Relaxed structures: amorphous La50Hf40Pb5Te5 oxide

A learned potential made each cell by melting and quenching, and DFT then relaxed it at 0 K.

A cell of the glass, with its volume free (Hf15La18O63Pb2Te2), relaxed in r2SCAN+rVV10:
100
Lattice="11.4459 0 0 0 11.4459 0 0 0 11.4459" pbc="T T T"
O 0.676 7.849 0.02
O 8.817 0.492 0.066
O 3.605 5.117 0.395
O 3.501 7.839 0.454
Hf 5.152 9.075 0.538
O 4.129 2.497 0.625
La 8.38 3.041 0.682
O 8.838 5.422 0.791
O 8.82 8.354 0.805
O 6.772 10.191 1.04
O 4.092 10.81 1.02
O 6.281 7.294 1.294
O 6.173 4.104 1.443
O 10.862 2.795 1.595
La 1.837 3.471 1.564
La 10.51 0.292 1.717
O 1.44 0.883 1.726
O 1.662 5.938 1.925
La 10.802 7.076 1.952
O 6.144 1.016 2.344
La 4.482 6.339 2.364
Hf 5.037 2.762 2.504
O 5.043 8.974 2.702
O 8.892 2.034 2.926
La 7.496 8.738 2.878
O 0.489 8.901 3.017
Hf 4.677 10.968 2.986
O 3.694 4.162 3.14
O 3.759 1.398 3.417
O 10.96 5.112 3.377
O 8.675 10.771 3.507
Hf 10.477 3.22 3.669
Hf 1.772 0.788 3.76
O 11.386 0.06 3.891
Hf 7.479 0.929 3.866
O 1.085 2.787 3.896
O 9.402 7.82 3.937
O 2.885 10.442 3.859
O 6.354 2.989 4.099
O 6.227 6.228 4.247
O 3.364 7.303 4.251
Hf 1.902 8.701 4.349
O 6.068 10.934 4.548
La 1.992 5.174 4.615
O 8.909 4.132 4.764
La 10.349 9.761 4.965
Hf 7.026 4.615 5.083
O 0.808 7.12 5.225
La 10.108 6.063 5.511
O 10.472 1.964 5.574
O 2.02 1.046 5.885
O 7.684 1.378 5.894
O 0.196 4.328 5.943
Pb 4.597 2.252 5.98
La 5.014 7.355 5.968
O 1.232 9.562 6.048
O 2.803 3.607 6.343
Hf 0.936 2.605 6.593
O 5.958 4.19 6.693
O 8.036 5.968 6.807
O 3.173 6.17 6.831
O 4.328 9.348 6.94
O 9.291 11.114 6.946
Te 9.301 1.564 6.988
O 10.159 8.234 7.054
La 6.432 10.804 7.13
O 6.905 8.502 7.239
La 1.21 7.478 7.622
La 2.725 10.91 7.558
O 4.721 0.717 7.857
O 11.219 1.291 7.971
Hf 8.52 7.694 8.016
Hf 2.967 4.612 8.194
O 1.452 3.309 8.446
O 11.078 5.804 8.391
La 7.286 4.365 8.666
La 10.808 10.327 8.776
O 1.446 9.375 8.941
Pb 4.821 7.977 9.085
O 4.427 3.772 9.166
O 2.422 6.204 9.367
O 8.987 9.173 9.407
O 8.576 6.335 9.515
O 6.839 11.16 9.479
O 2.451 0.648 9.835
O 9.737 3.704 9.9
O 4.229 9.794 10.136
La 0.611 1.988 10.157
Te 10.601 5.388 10.169
La 4.834 0.826 10.284
O 6.685 2.826 10.414
O 6.25 5.628 10.354
O 6.567 8.479 10.461
O 11.405 11.206 10.829
O 0.844 4.541 10.945
Hf 7.932 10.257 10.858
Hf 5.133 4.093 11.095
La 1.987 10.077 11.317
Hf 2.091 6.457 11.401
Hf 7.691 6.826 11.392

A cell of the glass, with its volume free (Hf14La18O61Pb2Te2), relaxed in r2SCAN+rVV10:
97
Lattice="11.4432 0 0 0 11.4432 0 0 0 11.4432" pbc="T T T"
Hf 6.651 0.72 0.05
O 2.234 2.032 0.086
O 4.484 6.2 0.425
O 1.258 7.059 0.408
La 8.516 3.512 0.585
Hf 0.172 5.3 0.773
La 10.027 11.178 0.787
O 10.144 8.738 0.975
O 7.702 10.969 1.32
Pb 2.828 0.426 1.354
O 6.797 2.057 1.561
O 9.731 4.966 1.644
O 6.944 5.903 1.64
O 0.771 11.044 1.76
O 1.057 3.904 1.966
O 4.295 3.875 1.997
Hf 4.996 5.865 2.3
O 10.183 1.913 2.446
La 0.886 8.276 2.435
O 0.008 6.268 2.653
La 8.925 7.064 2.691
O 3.003 5.784 3.008
Hf 2.636 3.76 3.158
La 7.892 0.903 3.252
O 2.177 1.612 3.274
Hf 0.194 0.656 3.481
O 9.891 10.999 3.479
O 4.753 7.462 3.613
La 10.707 4.019 3.693
O 10.523 8.139 4.121
O 8.962 5.516 4.416
O 3.435 9.953 4.409
O 5.44 5.302 4.478
O 6.133 0.1 4.579
O 7.687 7.9 4.577
O 1.824 7.749 4.73
O 0.883 10.521 4.667
O 3.96 3.171 4.834
O 1.64 4.701 4.821
Hf 3.448 6.362 4.908
O 0.013 1.944 5.024
La 3.746 0.737 5.127
Te 5.893 3.522 5.051
La 5.688 9.033 5.12
La 9.862 9.78 5.48
O 8.464 1.537 5.622
Te 2.122 9.378 5.735
La 11.301 6.539 5.813
Hf 7.757 6.35 5.865
O 10.438 4.16 6.218
O 3.821 7.932 6.278
O 6.893 4.485 6.427
Hf 6.899 0.437 6.488
O 7.732 10.063 6.501
O 5.599 2.199 6.588
Hf 10.2 2.22 6.573
O 3.661 5.373 6.705
O 0.264 8.825 6.69
O 2.579 1.022 6.987
La 2.073 3.523 6.964
O 6.3 7.346 6.991
O 9.246 6.684 7.072
O 5.167 10.897 7.067
O 10.343 0.269 7.411
Hf 4.548 6.757 7.948
O 0.661 5.799 8.018
O 0.166 2.773 8.199
O 8.984 2.625 8.261
O 7.353 0.552 8.511
La 0.766 10.528 8.508
La 6.647 3.299 8.605
La 9.993 4.828 8.688
La 7.024 9.469 8.748
La 4.108 0.708 8.855
Hf 9.342 0.775 9.133
O 2.774 2.857 9.104
O 5.2 5.173 9.14
O 2.967 7.381 9.083
O 5.385 8.043 9.447
O 0.326 8.553 9.587
Hf 1.255 6.703 9.735
O 2.705 10.589 9.66
O 9.447 10.229 9.83
O 7.913 4.589 10.048
O 8.173 7.829 9.974
O 11.215 0.834 10.148
Hf 0.87 2.634 10.143
O 5.527 2.197 10.392
O 10.603 6.322 10.493
Hf 10.003 8.28 10.509
O 5.599 10.737 10.487
O 1.549 4.762 10.588
La 6.564 6.397 10.753
Pb 3.833 8.955 10.817
O 8.484 1.33 10.912
O 10.726 3.621 10.93
La 3.804 3.962 11.012

A cell of the glass, with its volume free (Hf14La18O61Pb2Te2), relaxed in r2SCAN+rVV10:
97
Lattice="11.5576 0 0 0 11.5576 0 0 0 11.5576" pbc="T T T"
O 7.144 8.142 0.499
O 4.306 9.334 0.528
La 4.464 6.917 0.556
La 7.375 3.944 0.667
Te 11.012 5.668 0.892
Hf 3.667 3.59 0.976
O 9.117 5.929 1.197
O 0.056 7.413 1.33
O 1.153 10.074 1.337
Hf 1.701 0.671 1.598
O 8.957 2.371 1.587
O 3.062 5.277 1.667
O 9.798 11.179 1.689
O 5.423 2.959 1.775
Hf 10.754 9.425 1.763
O 2.372 2.554 2.046
O 6.011 5.968 2.114
O 3.369 7.729 2.647
O 0.161 1.169 2.833
O 11.48 5.211 2.784
O 3.33 0.279 2.898
O 9.475 8.61 3.041
Hf 9.614 1.152 3.062
La 7.412 7.651 3.129
La 4.401 9.815 3.106
O 6.709 10.155 3.066
La 1.249 7.194 3.432
La 5.217 1.764 3.704
Pb 4.485 6.041 3.694
La 0.808 3.253 3.758
O 0.242 9.281 3.762
O 7.607 1.274 3.891
O 5.374 7.98 4.534
O 10.144 2.418 4.573
O 9.617 11.19 4.615
Hf 7.423 10.967 4.759
O 7.89 5.92 4.87
Hf 10.129 9.191 4.913
O 5.972 3.236 5.334
La 8.325 3.742 5.268
O 8.003 9.028 5.271
O 3.031 10.174 5.279
O 5.505 11.205 5.299
O 2.701 3.511 5.364
O 10.574 7.278 5.425
O 1.735 6.926 5.67
O 0.127 4.2 5.879
Te 3.204 0.391 6.009
O 1.364 1.079 6.279
La 4.556 4.505 6.481
Hf 0.098 6.07 6.625
Pb 1.486 9.087 6.639
La 10.382 0.999 6.7
La 5.039 8.921 6.663
La 8.301 7.17 6.769
O 8.05 0.135 6.852
O 9.946 9.42 7.048
Hf 1.5 3.241 7.065
O 6.07 6.547 7.344
O 8.982 2.821 7.366
O 9.828 5.638 7.5
O 3.358 11.23 7.706
O 3.191 8.089 7.767
O 3.264 2.727 7.926
O 1.394 5.015 8.052
O 0.583 7.369 8.192
O 6.514 9.664 8.169
Hf 8.442 10.299 8.247
O 0.151 2.407 8.361
O 5.983 3.898 8.377
La 7.133 1.789 8.576
O 3.905 5.372 8.83
Hf 2.403 6.728 8.927
O 10.22 11.296 8.926
La 10.073 4.102 9.115
Hf 5.937 5.888 9.214
O 8.575 8.399 9.294
La 11.053 8.942 9.442
La 1.799 0.904 9.647
Hf 4.321 3.28 9.56
O 1.471 10.098 9.748
O 5.272 1.633 9.885
O 7.776 11.334 9.922
O 5.292 7.575 9.978
O 7.698 5.692 10.213
O 8.524 2.78 10.319
O 10.497 6.389 10.547
La 6.139 9.727 10.594
O 2.362 7.573 10.736
O 2.794 3.001 10.819
Hf 8.651 7.336 11.033
O 5.126 4.586 11.059
La 9.671 0.784 11.181
Hf 2.413 9.612 11.429
O 2.879 0.019 11.529
O 0.415 1.111 11.5
O 9.944 8.991 11.533

A cell of the glass, with its volume free (Hf15La18O62PbTe2), relaxed in r2SCAN+rVV10:
98
Lattice="11.336 0 0 0 11.336 0 0 0 11.336" pbc="T T T"
O 5.864 2.405 0.299
O 11.097 5.641 0.44
O 4.183 10.346 0.645
O 10.434 3.154 0.663
O 2.156 6.886 0.797
O 7.524 7.11 0.902
Hf 5.376 0.609 1.049
O 3.488 1.532 1.198
O 0.947 9.935 1.162
O 7.38 11.239 1.515
Te 10.297 1.5 1.634
O 1.9 4.307 1.561
La 4.367 3.868 1.732
O 6.558 4.942 1.685
La 9.081 4.922 1.66
La 3.458 8.557 1.85
Hf 0.931 6.026 2.191
O 10.681 7.372 2.219
La 10.297 9.545 2.172
O 8.774 2.387 2.427
O 4.316 6.253 2.547
O 0.432 1.928 2.699
O 5.779 8.594 2.722
Hf 6.32 6.659 2.758
O 5.532 0.631 3.171
O 9.674 0.178 3.281
Hf 7.659 0.823 3.424
La 2.703 1.05 3.41
O 11.004 4.971 3.412
O 1.796 7.27 3.607
O 3.049 10.04 3.725
O 8.208 6.496 3.834
O 3.608 3.175 3.92
O 0.016 9.24 4.385
O 7.122 2.36 4.707
O 5.78 5.812 4.694
La 5.302 9.936 4.69
Pb 3.517 5.962 4.755
La 0.279 3.251 4.876
La 10.718 6.875 5.035
Hf 1.982 8.865 5.036
O 7.863 10.812 5.025
O 1.046 1.014 5.197
O 3.906 8.14 5.478
O 9.674 2.171 5.592
Hf 7.487 6.319 5.646
La 10.466 11.053 5.564
O 3.616 0.963 5.808
La 4.916 2.846 5.802
O 6.812 8.227 6.105
O 11.18 4.961 6.273
O 1.391 7.482 6.431
Te 8.077 2.488 6.52
O 7.745 4.4 6.478
O 9.118 6.783 6.652
O 1.694 10.074 6.679
O 5.878 10.99 6.726
Hf 2.032 0.768 7
Hf 7.654 9.975 7.028
O 9.63 9.587 7.276
O 3.914 4.108 7.433
O 1.363 2.668 7.472
O 11.239 0.541 7.748
La 1.592 5.237 7.765
La 5.273 7.669 7.923
O 9.196 2.969 8.194
O 8.217 0.129 8.336
Hf 1.891 8.624 8.269
O 3.859 9.527 8.288
O 5.73 1.895 8.486
La 9.254 5.395 8.534
O 3.187 6.887 8.497
Hf 5.143 11.146 8.567
O 6.583 9.401 8.716
O 3.239 0.714 8.768
Hf 11.111 2.269 8.836
O 0.447 7.128 8.89
O 7.045 6.381 9.016
Hf 10.016 10.621 9.06
O 11.194 4.251 9.329
O 0.607 9.902 9.338
La 3.918 3.02 9.426
O 10.002 1.049 10.081
La 7.625 1.937 10.055
O 2.326 4.847 10.08
O 1.244 2.133 10.348
O 2.433 8.518 10.332
O 6.031 0.018 10.429
Hf 3.346 6.602 10.499
O 9.402 9.435 10.65
O 8.13 4.503 10.671
O 4.751 4.946 10.795
O 5.158 7.514 10.79
Hf 6.585 5.796 10.906
La 0.128 7.963 10.914
La 2.158 11.129 10.908
Hf 0.843 3.982 11.19
La 7.003 9.25 11.15

A cell of the glass, with its volume free (Hf15La20O64Pb2Te), relaxed in r2SCAN+rVV10:
102
Lattice="11.4969 0 0 0 11.4969 0 0 0 11.4969" pbc="T T T"
La 7.88 9.089 0.244
O 9.923 10.98 0.214
O 1.104 7.951 0.402
O 9.963 8.151 0.466
O 3.744 10.911 0.866
O 1.412 3.51 1.047
O 6.033 4.572 0.955
Hf 7.779 5.503 1.136
O 3.558 6.784 1.223
La 9.071 1.215 1.418
O 6.606 0.66 1.512
La 2.729 1.602 1.554
O 0.123 5.818 1.789
Hf 1.814 6.967 2.079
La 11.013 9.651 2.135
O 3.772 3.745 2.543
O 8.242 3.949 2.481
O 7.855 6.91 2.519
O 1.293 0.004 2.561
O 8.233 9.624 2.553
O 10.673 2.551 2.689
La 5.994 2.92 2.765
Hf 0.601 4.065 2.84
O 5.301 9.184 2.76
O 10.078 0.032 3.121
Te 5.489 7.248 3.053
O 1.512 8.508 3.203
La 3.2 10.109 3.198
O 10.435 8.023 3.6
O 4.313 0.752 3.71
O 1.871 5.498 3.656
La 6.787 10.976 3.812
Hf 0.129 0.989 3.919
O 5.705 5.237 3.948
O 1.51 2.593 4.007
Hf 8.561 8.204 4.04
O 7.771 1.727 4.082
Hf 9.284 3.253 4.162
O 3.917 7.001 4.228
Hf 3.729 4.72 4.295
O 10.835 4.593 4.409
O 6.417 7.827 4.692
O 4.959 3.089 5.041
La 0.092 6.856 5.236
O 8.574 9.836 5.283
O 0.376 11.029 5.291
O 10.416 1.915 5.397
O 3.588 9.712 5.426
O 8.996 6.956 5.641
Hf 4.214 1.304 5.662
O 8.317 3.901 5.765
La 7.072 5.758 5.909
O 5.797 0.18 6.083
O 2.908 4.35 6.185
Hf 4.091 7.942 6.264
Hf 10.154 10.695 6.318
La 0.71 3.254 6.513
La 7.36 1.96 6.619
O 2.196 7.541 6.576
O 10.919 8.853 6.701
O 2.55 1.002 6.754
O 4.981 6.121 7.14
La 1.813 10.047 7.067
O 0.133 5.432 7.16
O 8.581 0.136 7.283
O 4.896 2.356 7.569
Hf 4.285 4.237 7.742
O 4.245 9.011 7.905
La 9.108 7.835 7.955
O 11.189 11.077 8.116
O 6.774 8.137 8.183
O 7.801 5.764 8.266
La 6.175 10.373 8.346
O 8.318 2.69 8.597
O 0.342 2.616 8.748
La 1.555 6.45 8.696
Pb 9.623 4.52 8.814
La 2.921 1.514 9.127
O 2.888 4.053 9.079
O 1.751 8.96 9.201
Hf 6.124 6.567 9.273
La 9.486 0.7 9.367
O 5.592 4.516 9.382
O 10.895 7.259 9.516
O 8.911 9.617 9.467
O 4.246 11.282 9.575
O 4.148 6.738 9.913
O 6.983 0.603 10.063
La 11.225 9.515 10.165
Pb 6.953 2.943 10.426
O 0.673 5.098 10.499
Hf 0.39 3.048 10.734
La 3.574 8.913 10.681
O 5.823 9.677 10.831
O 1.535 1.406 10.956
O 7.04 6.806 11.05
O 10.077 2.393 11.09
O 4.505 2.093 11.336
Hf 5.365 0.182 11.382
La 3.949 4.797 11.448
O 9.345 5.245 11.428
Hf 10.937 6.461 11.466

A cell of the glass, with its volume free (Hf15La18O63Pb2Te2), relaxed in r2SCAN+rVV10:
100
Lattice="11.4922 0 0 0 11.4922 0 0 0 11.4922" pbc="T T T"
O 7.46 8.169 0.082
O 2.475 7.039 0.244
O 10.035 4.392 0.381
O 10.746 7.396 0.354
O 2.234 9.543 0.456
O 4.6 3.073 0.578
La 9.405 9.339 0.744
La 3.434 5.132 0.809
O 6.921 5.531 0.758
Te 5.19 10.864 0.906
O 1.113 3.865 0.967
La 9.338 2.232 1.174
O 6.939 11.374 1.331
O 5.088 9.023 1.407
Hf 1.427 11.039 1.6
Hf 6.666 7.234 1.723
Hf 3.029 8.196 1.794
O 2.503 1.309 1.911
O 4.57 6.728 2.234
O 8.763 7.166 2.24
O 11.455 0.944 2.347
La 10.986 5.942 2.257
O 11.346 9.879 2.326
Hf 1.111 2.673 2.604
La 4.593 2.339 2.837
O 1.6 7.149 2.752
O 2.521 9.944 2.993
O 8.642 9.875 3.035
O 10.68 3.564 3.074
O 2.748 3.871 3.105
O 4.78 11.435 3.14
O 9.047 1.222 3.359
Hf 10.243 11.07 3.599
O 6.747 7.755 3.723
La 7.012 11.424 3.931
O 6.472 2.228 4.005
Hf 8.788 7.993 4.209
O 10.492 6.827 4.32
La 0.826 8.476 4.481
O 1.072 2.584 4.641
Hf 3.613 10.597 4.684
Hf 10.222 2.531 4.792
La 4.958 6.659 4.792
O 10.196 9.463 4.922
O 3.47 8.469 4.977
O 4.591 3.94 5.123
O 10.799 0.654 5.185
Hf 2.586 3.894 5.204
O 6.927 5.283 5.287
O 5.434 10.242 5.526
O 3.474 0.988 5.577
O 8.504 2.832 5.748
Hf 6.534 3.351 5.723
O 2.164 5.705 5.747
O 1.832 10.386 5.758
O 8.059 10.987 6.08
O 8.321 7.685 6.174
O 11.029 3.19 6.589
La 1.022 0.981 6.686
O 6.038 1.444 6.907
O 0.18 8.119 6.911
O 2.724 3.116 7.065
La 11.401 5.839 7.088
Hf 6.403 10.862 7.106
Hf 7.367 6.072 7.15
O 5.268 6.855 7.23
La 2.593 8.454 7.196
La 9.63 9.574 7.282
O 9.186 5.234 7.389
Hf 4.095 1.63 7.509
O 6.524 4.158 7.66
Pb 9.208 3.05 7.916
O 4.386 11.013 8.045
O 10.647 0.198 8.056
La 3.607 5.105 8.344
O 7.23 9.527 8.321
O 1.917 6.63 8.424
O 2.476 0.978 8.69
O 1.465 10.126 8.942
O 4.541 2.7 9.181
O 7.384 6.356 9.199
O 3.607 8.803 9.353
O 11.009 5.63 9.536
Te 3.176 10.667 9.599
La 5.874 8.064 9.665
Hf 11.148 0.006 9.949
O 10.507 9.561 9.997
Pb 7.631 0.446 10.122
O 11.195 2.252 10.105
O 2.133 4.182 10.102
La 6.247 4.006 10.289
O 4.685 5.731 10.271
La 0.954 7.908 10.265
Hf 0.159 4.075 10.606
O 5.751 10.47 10.606
La 2.817 2.11 10.816
La 8.94 6.191 10.868
O 1.207 0.286 11.214
O 7.626 2.376 11.19
O 9.608 0.191 11.342
